Relaxed structures: Fd-3m Gd2Ti2O7(110) on F-43m InP(110)

1 cell of Gd2Ti2O7(110) on 3 of InP(110), with [1-10] along [1-1-2]; the film is strained by +0.6% and +0.6% in the plane and −0.3% along its normal. The learned potential PET-MAD placed the film on the substrate, for up to three pairs of terminations. DFT then relaxed up to 6 Å on each side of the interface, with the rest of the substrate held and the rest of the film rigid, and the same atoms of each slab alone.

The strained slab of Fd-3m Gd2Ti2O7(110) alone (24 Gd, 84 O and 24 Ti atoms), relaxed in r2SCAN+rVV10:
132
Lattice="4.162 5.886 0 -8.3241 5.886 0 0 0 35.84" pbc="T T F"
O -0.392 0.671 7.015
O 1.996 4.054 7.016
Gd -0.398 3.22 7.319
Ti 2.082 5.876 7.38
O -2.494 2.044 7.59
O 0.005 5.582 7.589
O -1.815 4.217 8.806
O -5.234 6.634 8.934
O -3.401 9.751 8.928
O 0.678 2.453 8.982
Gd -7.536 6.032 8.991
O -0.712 7.851 9.038
Gd -5.435 9.003 8.991
Ti -3.188 2.866 9.101
O 2.542 5.55 9.099
Ti -1 5.962 9.102
O -4.174 4.111 10.306
O -2.503 6.476 10.304
O -2.366 2.079 10.518
O 0.016 5.448 10.518
Ti -4.431 6.065 10.495
Gd -2.183 8.891 10.494
Gd -0.059 2.974 10.957
Ti 1.996 5.936 10.954
O -0.356 0.564 11.133
O 2.115 4.058 11.134
O -6.222 5.535 11.115
O -4.53 7.93 11.117
O -1.253 8.233 12.487
O 1.267 2.036 12.581
Gd -3.365 3.182 12.555
O -1.247 3.815 12.595
O -3.677 5.533 12.561
Ti -7.379 5.936 12.585
Gd -1.353 6.022 12.559
O 1.253 6.462 12.564
Ti -5.29 8.889 12.586
O -3.719 9.976 12.615
O -0.347 0.555 14.018
O 2.116 4.052 14.016
O -6.202 5.525 14.015
O -4.505 7.917 14.019
Gd -0.151 3.039 14.348
Ti 1.929 5.983 14.348
Gd -2.235 8.925 14.349
Ti -4.317 5.984 14.351
O -2.422 2.031 14.68
O -4.127 4.053 14.682
O 0.041 5.526 14.682
O -2.43 6.441 14.684
O 0.893 2.301 16.134
Ti -3.273 3.041 16.134
O -1.563 4.04 16.136
O 2.6 5.518 16.134
Gd -7.438 5.982 16.134
Ti -1.191 5.983 16.133
O -4.989 6.448 16.134
O -0.82 7.924 16.133
Gd -5.357 8.927 16.135
O -3.279 9.666 16.134
O -2.425 2.031 17.59
O -4.127 4.052 17.586
O 0.041 5.525 17.585
O -2.428 6.441 17.587
Gd -0.153 3.039 17.919
Ti -4.314 5.983 17.918
Ti 1.926 5.984 17.921
Gd -2.232 8.925 17.918
O -0.349 0.555 18.254
O 2.116 4.053 18.252
O -6.202 5.526 18.252
O -4.503 7.917 18.25
O 1.261 2.038 19.703
Gd -3.276 3.041 19.705
O -1.198 3.78 19.704
O -3.643 5.518 19.704
Ti -7.434 5.983 19.703
Gd -1.195 5.982 19.704
O 1.254 6.448 19.704
O -1.188 8.187 19.705
Ti -5.354 8.927 19.704
O -3.644 9.926 19.706
O -0.347 0.555 21.158
O 2.116 4.052 21.156
O -6.202 5.525 21.155
O -4.505 7.917 21.16
Gd -0.151 3.039 21.488
Ti -4.317 5.984 21.491
Ti 1.929 5.983 21.488
Gd -2.235 8.925 21.489
O -2.422 2.031 21.82
O -4.127 4.053 21.822
O 0.041 5.526 21.822
O -2.43 6.441 21.824
Ti -3.197 3.015 23.245
O -1.632 4.088 23.207
Ti -1.133 5.947 23.245
Gd -7.582 6.019 23.244
O -0.841 7.939 23.234
O -3.334 9.705 23.21
O 0.834 2.343 23.337
O 2.591 5.521 23.273
O -5.02 6.478 23.26
Gd -5.445 9.074 23.257
O -2.477 2.042 24.712
O -4.147 4.071 24.672
O 0.013 5.554 24.713
O -2.457 6.462 24.674
Gd -2.145 8.863 24.831
Ti -4.256 5.943 24.85
O -6.255 5.444 25.29
O -4.449 7.992 25.288
Gd -0.076 2.991 25.35
Ti 1.809 6.067 25.357
O 2.048 4.121 25.546
O -0.443 0.614 25.562
O -3.701 5.548 26.701
Ti -7.245 5.959 26.725
Ti -5.259 8.752 26.727
O 1.377 1.965 26.81
Gd -3.354 3.116 26.788
O -1.345 3.88 26.814
Gd -1.294 6.03 26.793
O -1.392 8.327 26.762
O 0.994 6.644 26.9
O -3.906 10.112 27.039
O -6.219 5.571 28.231
O -4.551 7.914 28.229
Ti -4.144 5.864 28.412
Gd -2.431 9.083 28.425
O -4.245 4.019 28.753
O -2.441 6.555 28.759
